Relaxed structures: amorphous Si54Ca35La11 oxide

A learned potential made each cell by melting and quenching, and DFT then relaxed it at 0 K.

A cell of the glass, with its volume free (Ca14La4O62Si21), relaxed in r2SCAN+rVV10:
101
Lattice="11.1512 0 0 0 11.1512 0 0 0 11.1512" pbc="T T T"
Ca 9.099 6.732 0
O 5.245 0.72 0.232
Si 3.518 0.814 0.313
O 3.399 10.288 0.281
O 3.455 4.278 0.712
O 10.543 10.559 0.72
O 1.637 0.876 0.776
La 0.44 4.083 0.862
Ca 8.718 2.261 1.039
Si 1.402 7.75 1.131
O 1.178 6.218 1.317
O 3.06 7.966 1.345
O 5.495 8.782 1.345
La 5.074 6.225 1.379
O 9.446 4.811 1.523
Si 4.025 9.392 1.491
O 9.123 8.594 1.637
O 3.665 1.7 1.748
O 7.332 6.24 1.704
O 7.968 0.336 1.834
Si 3.598 3.301 1.964
Si 10.365 9.543 1.981
O 0.64 8.717 2.196
O 10.63 1.87 2.424
Si 8.286 5.229 2.596
O 7.51 3.742 2.706
O 4.921 3.817 2.746
O 2.179 3.407 2.818
O 3.559 10.042 2.902
Ca 7.176 8.269 2.953
Ca 1.918 0.823 3.058
Si 7.463 0.464 3.344
O 10.29 10.456 3.304
O 6.244 1.629 3.523
Si 10.162 0.923 3.619
Si 6.225 3.262 3.595
O 5.24 7.083 3.662
O 0.2 4.912 3.803
O 6.877 10.244 3.904
Si 1.659 4.395 4.061
O 8.436 5.921 4.06
O 8.683 1.166 4.219
La 3.146 7.897 4.282
O 2.819 5.483 4.363
Ca 4.901 11.099 4.567
O 0.189 1.024 4.762
O 3.302 1.513 4.788
O 6.153 3.932 5.034
O 1.653 3.449 5.427
Ca 10.311 5.81 5.565
Ca 6.256 6.119 5.693
O 3.834 9.591 5.749
O 0.757 9.864 5.92
Si 2.538 2.198 6.014
O 1.43 7.328 5.958
Si 0.296 0.256 6.223
O 6.231 0.607 6.308
O 10.076 7.914 6.515
O 4.35 7.235 6.574
Si 0.445 8.418 6.649
O 1.642 1.048 6.797
Ca 5.707 2.667 6.788
La 2.756 5.382 6.836
Si 4.457 8.814 7.024
O 10.242 0.405 7.185
O 3.425 2.854 7.188
O 5.988 9.366 7.31
O 0.366 5.038 7.481
Si 6.47 10.924 7.646
O 6.92 6.817 7.8
Ca 8.443 8.572 7.959
O 5.272 4.534 8.144
O 7.553 3.165 8.181
O 0.868 8.636 8.241
O 3.655 9.226 8.349
O 7.882 10.71 8.356
Ca 2.855 0.128 8.506
Ca 9.133 1.538 8.669
O 5.553 0.664 8.76
Si 6.543 4.058 9.05
O 2.215 5.849 9.045
Si 0.692 5.091 9.075
Si 6.554 6.776 9.386
Ca 3.461 3.71 9.627
Si 0.234 9.174 9.639
O 1.163 3.7 9.802
Ca 3.133 7.72 9.758
O 9.836 8.919 9.791
O 0.76 10.756 9.753
O 7.197 5.289 9.924
O 3.226 1.557 10.079
O 5.79 3.019 10.147
O 10.738 5.687 10.085
O 5.076 6.752 10.096
O 7.446 7.933 10.091
Si 6.077 1.383 10.187
O 7.651 1.203 10.439
O 10.468 1.746 10.7
O 1.119 8.346 10.783
Ca 8.01 10.038 11.021
Si 0.297 0.536 11.083

A cell of the glass, with its volume free (Ca13La4O61Si21), relaxed in r2SCAN+rVV10:
99
Lattice="10.9931 0 0 0 10.9931 0 0 0 10.9931" pbc="T T T"
O 8.038 1.344 0.023
Ca 10.381 10.686 0.078
Si 6.042 4.935 0.207
O 3.088 8.648 0.579
O 5.132 10.68 0.732
Si 4.685 9.124 0.878
O 8.445 9.565 0.881
O 2.749 3.499 1
O 0.981 0.754 1.183
Ca 4.405 1.898 1.24
Si 10.06 3.929 1.156
O 10.114 5.581 1.199
Si 7.902 1.822 1.59
O 5.673 5.518 1.626
O 8.728 3.255 1.829
O 2.041 5.774 1.815
O 0.36 3.592 2.137
Si 1.898 4.223 2.162
O 8.637 7.282 2.249
O 8.724 0.644 2.415
O 6.483 1.91 2.36
O 4.787 8.548 2.381
Si 8.369 10.006 2.449
Si 9.968 6.489 2.569
Si 1.591 0.399 2.659
O 3.185 0.607 2.719
O 0.213 7.539 2.734
Ca 2.681 7.707 2.686
O 1.407 9.705 2.816
Ca 6.522 7.153 2.888
O 9.727 9.632 3.313
O 7.119 9.612 3.35
Si 0.168 8.961 3.542
Ca 5.314 0.124 3.617
O 2.263 3.837 3.708
O 0.647 0.968 3.864
O 10.094 5.56 3.882
O 4.476 2.428 4.292
Ca 6.671 3.303 4.36
O 7.486 5.759 4.573
Ca 0.237 2.918 4.738
Si 3.508 3.572 4.747
O 4.423 4.943 4.834
O 2.929 7.19 4.873
Si 8.922 5.167 4.967
Ca 9.544 0.194 5.119
O 0.398 8.823 5.104
O 9.045 3.605 5.159
O 7.586 1.294 5.252
Si 4.084 6.344 5.587
O 5.376 7.129 6.04
O 5.545 0.078 6.073
O 2.535 3.615 6.153
Ca 7.487 7.704 6.219
O 9.349 6.042 6.323
Si 6.657 1.312 6.547
O 10.748 1.548 6.637
O 5.794 2.687 6.644
O 8.899 9.422 6.571
La 1.773 8.238 6.745
O 3.761 9.22 7.047
O 3.339 5.91 7.069
O 0.758 5.42 7.254
Si 5.044 10.134 7.275
Si 2.253 4.683 7.38
Si 10.302 6.11 7.614
O 0.208 10.096 7.662
Si 0.472 0.747 7.814
O 2.115 0.921 7.844
O 10.556 7.696 7.88
O 6.235 9.237 7.886
Si 9.8 9.221 7.86
O 7.242 1.033 8.055
O 7.282 6.698 8.283
O 4.624 0.177 8.504
O 7.409 3.976 8.547
La 4.99 7.348 8.622
La 5.116 3.094 8.789
O 2.518 4.107 8.835
O 9.547 5.546 8.931
Si 7.867 5.411 9.041
Si 3.099 0.425 9.062
Ca 8.927 2.382 9.113
O 10.874 1.105 9.277
O 2.456 7.464 9.338
O 9.108 9.415 9.298
O 2.372 10.095 9.604
O 4.98 5.4 9.967
La 6.929 10.422 10.001
O 3.396 1.621 10.076
Si 1.995 8.679 10.341
Ca 1.305 2.364 10.641
O 10.304 3.43 10.668
Ca 2.83 5.517 10.7
O 7.53 5.564 10.656
O 5.568 8.416 10.672
O 0.468 8.622 10.811
Ca 9.268 7.584 10.939
O 5.924 3.323 10.978

A cell of the glass, with its volume free (Ca14La4O62Si21), relaxed in r2SCAN+rVV10:
101
Lattice="11.072 0 0 0 11.072 0 0 0 11.072" pbc="T T T"
O 9.18 9.931 0.034
O 5.974 8.75 0.062
O 6.391 0.266 0.399
O 10.035 3.113 0.448
O 4.248 4.278 0.644
O 3.907 1.805 0.672
Si 3.271 0.356 0.979
O 1.68 0.489 1.018
O 6.02 6.206 1.225
Ca 1.985 3.183 1.285
O 8.619 6.915 1.33
O 7.864 4.315 1.407
O 3.342 6.6 1.378
Si 4.549 5.509 1.611
Ca 0.187 9.976 1.616
Si 9.17 3.308 1.817
Si 7.524 5.844 1.808
O 2.006 8.671 1.925
La 7.644 9.195 1.947
O 8.334 1.916 2.045
La 5.928 2.65 1.975
O 0.664 6.349 1.987
O 4.032 10.743 2.269
Si 2.04 7.11 2.359
O 9.443 10.482 2.855
O 9.978 4.043 2.995
O 4.65 4.88 3.087
O 7.511 5.884 3.41
O 2.062 3.216 3.639
Ca 10.055 6.514 3.678
Si 4.094 0.324 3.758
O 4.97 1.635 3.814
O 2.525 6.88 3.892
O 8.663 8.257 3.879
O 0.074 8.822 3.948
O 6.742 10.309 3.876
O 2.496 0.565 4.072
O 7.284 3.31 4.134
Si 9.68 9.491 4.189
Ca 8.259 1.065 4.288
Si 1.81 1.943 4.627
Ca 2.139 9.122 4.589
Si 7.48 4.799 4.654
O 4.379 10.149 4.802
La 3.285 4.872 4.92
O 0.295 1.668 4.991
O 5.873 7.981 5.061
Si 5.929 9.606 5.061
Ca 10.399 3.65 5.225
O 8.815 5.237 5.498
O 6.174 5.326 5.508
O 9.35 10.373 5.474
O 0.837 5.441 5.832
O 2.701 2.434 5.972
Si 5.965 6.792 6.182
O 8.946 2.107 6.254
O 1.429 10.238 6.422
O 4.4 6.476 6.63
O 6.36 10.072 6.55
Ca 10.621 0.412 6.89
O 3.462 8.749 7.055
Si 0.775 6.028 7.33
O 6.847 7.138 7.448
O 0.276 7.61 7.527
Si 2.575 10.085 7.495
Si 2.599 1.931 7.555
O 3.355 0.431 7.73
Si 8.243 2.207 7.684
Ca 8.767 6.016 7.722
O 6.871 1.244 7.805
Si 3.59 7.282 7.78
O 2.321 6.209 7.895
O 1.069 1.79 7.97
O 7.679 3.705 7.993
Si 6.731 10.698 7.958
O 10.875 5.145 8.276
O 3.448 2.95 8.454
O 8.028 10.125 8.693
O 9.303 1.717 8.805
Si 0.556 8.567 8.847
O 10.505 9.736 8.825
O 1.966 9.438 8.89
O 5.551 10.501 9.067
O 5.686 4.866 9.331
O 4.15 7.29 9.27
Ca 0.011 3.067 9.401
Si 7.099 4.135 9.522
O 8.905 7.725 9.491
Ca 5.007 1.848 9.586
Si 9.103 9.302 9.603
Ca 3.405 4.863 9.67
Ca 6.509 6.996 9.768
O 8.228 5.234 9.913
O 0.714 7.763 10.234
O 6.9 2.777 10.398
O 1.33 4.448 10.645
Si 5.54 10.214 10.701
Ca 8.502 1.184 10.897
Ca 2.929 8.351 10.882
O 3.887 10.424 10.871
La 10.518 5.861 10.965

A cell of the glass, with its volume free (Ca13La4O61Si21), relaxed in r2SCAN+rVV10:
99
Lattice="11.0723 0 0 0 11.0723 0 0 0 11.0723" pbc="T T T"
O 5.976 5.742 0.192
O 10.342 0.914 0.553
Si 9.929 6.837 0.587
La 7.918 1.277 0.777
O 3.58 2.946 0.875
O 2.276 6.376 1.022
Si 1.972 2.622 1.053
O 1.095 4.027 1.261
O 8.513 7.318 1.323
Ca 4.328 7.158 1.361
O 7.721 9.849 1.353
O 6.033 3.119 1.729
La 7.686 4.827 1.726
Si 1.263 5.548 1.93
O 10.863 6.318 1.865
Ca 0.647 10.523 1.955
O 1.723 1.573 2.225
Si 4.56 2.687 2.235
Si 8.538 8.759 2.201
O 9.256 2.86 2.316
O 2.438 8.924 2.439
O 10.031 9.088 2.642
O 5.353 8.652 2.677
O 4.495 1.163 2.771
O 5.877 6.161 2.951
Ca 6.026 10.702 2.995
O 3.921 3.569 3.435
O 7.848 0.973 3.512
Si 9.197 1.876 3.582
O 1.548 5.371 3.551
Si 6.199 7.616 3.558
O 7.775 8.17 3.565
O 10.445 0.818 3.85
Si 2.221 8.972 4.003
O 1.389 10.431 4.221
O 7.705 4.855 4.301
Ca 10.141 7.545 4.382
La 2.758 1.696 4.491
O 10.294 5.14 4.636
Ca 5.422 4.678 4.736
O 1.315 7.861 4.741
Si 0.815 4.745 4.877
O 9.135 2.74 4.99
Si 0.064 11.006 5.049
O 1.042 3.189 5.057
O 5.732 7.669 5.129
O 3.511 9.12 5.076
Si 8.906 4.388 5.23
O 5.878 10.366 5.273
O 10.129 9.816 5.528
Si 5.075 9.064 5.697
Ca 7.249 1.04 5.811
O 5.458 2.521 5.754
O 0.693 0.769 6.239
O 1.169 5.342 6.412
O 4.128 5.398 6.445
O 9.813 7.533 6.676
O 3.379 1.236 6.818
O 8.923 4.491 6.814
La 2.435 7.489 6.839
Ca 10.581 2.58 6.922
Si 10.366 8.992 6.977
Si 4.764 1.988 7.1
O 8.916 1.106 7.258
O 4.817 8.735 7.27
O 0.848 9.175 7.338
O 5.883 1.042 7.869
Si 4.166 4.794 7.908
Si 1.117 5.133 8.128
Ca 2.024 10.933 8.11
O 4.555 3.22 8.176
O 9.495 9.728 8.164
Ca 9.318 6.052 8.391
Si 9.332 0.261 8.526
O 0.105 4.001 8.599
O 2.683 4.956 8.566
O 0.725 6.599 8.635
O 5.298 5.473 8.849
O 2.978 8.565 8.843
Si 4.574 9.051 8.926
O 10.84 0.895 8.983
O 6.209 9.773 9.176
O 4.087 10.69 9.205
Si 5.632 0.233 9.289
O 7.452 7.013 9.321
O 8.371 0.22 9.784
Si 6.029 6.546 9.858
O 4.989 7.825 10.062
Ca 8.17 9.023 10.143
Ca 5.671 3.448 10.433
Ca 1.454 8.063 10.362
Si 0.403 0.725 10.516
O 5.85 1.167 10.552
O 1.234 10.444 10.605
O 1.367 2.081 10.671
Ca 10.297 3.47 10.758
O 9.574 5.521 10.835
O 10.346 8.097 10.782
O 7.968 3.313 10.883

A cell of the glass, with its volume free (Ca13La4O59Si20), relaxed in r2SCAN+rVV10:
96
Lattice="11.0155 0 0 0 11.0155 0 0 0 11.0155" pbc="T T T"
O 6.318 8.331 0.023
O 5.506 4.812 0.093
Ca 4.763 10.512 0.398
O 5.802 1.721 0.465
O 10.871 1.367 0.716
O 0.963 6.374 0.71
Si 7.464 9.229 0.681
O 2.164 10.825 0.85
Ca 7.214 6.219 1.03
O 8.643 3.38 1.146
Ca 8.451 1.151 1.31
O 3.139 5.104 1.296
O 8.609 8.188 1.258
Si 4.726 4.781 1.522
O 6.866 10.296 1.696
O 10.646 4.656 1.977
Si 5.582 1.946 2.071
Si 0.369 6.08 2.238
O 1.565 8.627 2.196
O 3.981 9.369 2.17
O 4.801 3.383 2.341
Si 2.461 9.985 2.297
Si 9.136 4.148 2.449
O 5.321 5.971 2.447
O 4.481 0.874 2.595
Ca 3.443 7.211 2.722
O 8.196 5.371 2.789
O 10.269 7.112 2.863
Si 8.965 8.12 2.862
O 6.892 1.798 2.989
O 1.516 6.08 3.342
O 9.758 9.462 3.357
O 7.579 8.023 3.625
O 10.181 0.876 3.663
Ca 5.858 10.284 3.709
O 2.138 10.723 3.697
O 9.385 3.257 3.802
O 1.06 2.932 4.101
La 3.16 1.825 4.348
Si 10.62 2.312 4.291
Ca 6.892 5.914 4.437
Si 9.583 10.625 4.521
La 0.84 8.397 4.585
O 3.022 7.57 5.006
O 8.046 10.776 4.964
Ca 7.245 2.035 5.328
Ca 1.779 5.02 5.342
O 5.437 8.689 5.311
O 5.111 1.031 5.664
O 6.358 4.028 5.724
O 8.575 6.78 5.71
O 10.581 10.115 5.695
O 10.416 2.023 5.915
O 3.67 3.902 5.897
O 5.051 6.18 5.904
O 0.197 6.547 5.917
Si 4.366 7.664 5.89
Ca 7.569 8.74 6.066
O 9.617 4.415 6.359
Si 5.038 4.582 6.444
Si 9.772 6.061 6.465
O 2.706 1.182 6.691
Si 10.588 3.286 6.972
Si 4.289 0.9 7.071
O 1.054 3.799 7.138
Ca 0.776 0.175 7.445
O 4.009 7.896 7.489
O 7.662 1.775 7.598
O 4.409 10.393 7.623
O 5.112 4.71 8.087
O 9.635 6.284 8.072
O 7.258 7.803 8.103
O 1.858 9.362 8.094
O 4.665 1.885 8.315
Si 3.442 9.27 8.264
O 10.137 2.542 8.364
Ca 2.573 2.959 8.524
O 9.549 10.975 8.549
Si 8.854 1.492 8.599
Si 8.494 7.1 8.886
La 5.295 6.847 9.353
O 9.497 8.329 9.431
La 6.31 3.01 9.516
O 1.499 1.112 9.58
O 3.839 9.063 9.821
Si 9.618 9.88 9.786
O 7.811 6.078 9.931
O 8.41 1.904 10.077
O 2.951 6.482 10.087
O 1.592 4.114 10.318
Ca 1.687 8.385 10.52
O 0.061 10.075 10.496
Ca 10.465 3.319 10.738
O 8.357 10.241 10.735
Si 0.921 0.483 10.943
Si 2.171 5.422 11.005

A cell of the glass, with its volume free (Ca13La4O59Si20), relaxed in r2SCAN+rVV10:
96
Lattice="11.0347 0 0 0 11.0347 0 0 0 11.0347" pbc="T T T"
O 0.817 1.291 0.019
O 6.355 9.422 0.045
Ca 8.184 10.948 0.001
O 4.048 6.358 0.085
O 6.566 6.726 0.178
Si 9.767 8.083 0.361
Si 2.199 1.953 0.572
O 7.821 3.461 0.622
Si 2.62 7.03 0.603
O 3.164 0.594 0.845
Si 6.748 8.154 0.956
O 1.872 5.768 1.223
O 8.373 8.248 1.214
Ca 10.625 5.411 1.328
O 10.83 7.8 1.547
La 1.02 9.831 1.496
O 2.846 8.281 1.641
La 3.776 4.267 1.779
O 1.745 2.64 2.02
Si 7.553 3.758 2.177
O 8.769 11.008 2.159
O 10.264 2.208 2.262
Si 3.898 0.509 2.376
O 6.29 7.997 2.532
O 5.236 10.66 2.511
O 6.042 4.197 2.554
O 8.486 4.937 2.716
Si 9.076 1.325 2.92
O 4.282 1.967 2.914
O 7.755 2.299 3
Si 0.48 2.977 2.999
O 2.711 10.754 3.184
O 0.172 4.478 3.367
Ca 8.741 9.02 3.408
O 4.194 6.32 3.538
La 4.228 8.766 3.521
O 0.036 9.654 3.601
La 6.671 5.922 4.04
O 2.927 4.091 4.057
Ca 6.205 0.995 4.327
O 0.753 2.057 4.322
O 9.451 0.991 4.487
Si 3.59 5.368 4.74
O 8.783 7.03 4.731
Ca 3.016 1.992 4.853
O 7.416 10.224 5.07
Si 0.188 9.572 5.183
Ca 11.021 5.706 5.343
Si 10.775 1.317 5.352
O 2.355 6.179 5.536
O 4.466 0.476 5.734
O 4.865 5.051 5.657
O 1.233 8.437 5.678
O 9.746 9.242 5.764
O 3.943 8.297 5.904
O 0.584 11.032 5.852
Si 8.445 6.905 6.337
Si 2.539 7.63 6.285
O 7.471 5.626 6.406
Si 8.236 9.754 6.364
O 10.281 2.209 6.598
O 6.26 2.069 6.726
O 1.869 2.453 6.678
O 7.596 8.27 6.835
Si 5.2 0.861 7.155
O 9.77 6.816 7.239
O 0.136 4.543 7.294
Si 0.55 3.022 7.351
Ca 5.928 4.394 7.485
O 8.768 10.518 7.666
Ca 5.375 8.473 7.796
O 2.378 7.427 7.873
O 6.042 10.668 7.852
Ca 2.087 0.582 7.999
Ca 8.065 1.557 8.088
O 4.12 1.283 8.292
Ca 10.128 8.798 8.522
O 1.149 9.631 8.613
O 0.565 2.278 8.799
O 5.459 6.365 8.767
Ca 9.635 5.155 8.932
O 7.71 3.771 8.977
Si 2.308 8.6 9.037
O 3.714 9.353 9.16
Ca 4.972 0.038 10.035
O 9.407 1.438 9.988
O 6.568 1.69 10.189
Si 10.736 2.273 10.215
Si 6.927 3.263 10.313
Si 5.435 5.985 10.308
O 9.724 6.924 10.293
O 1.858 7.801 10.398
O 5.644 4.341 10.496
O 10.619 3.801 10.685
O 10.065 9.539 10.745
O 3.074 3.03 10.899
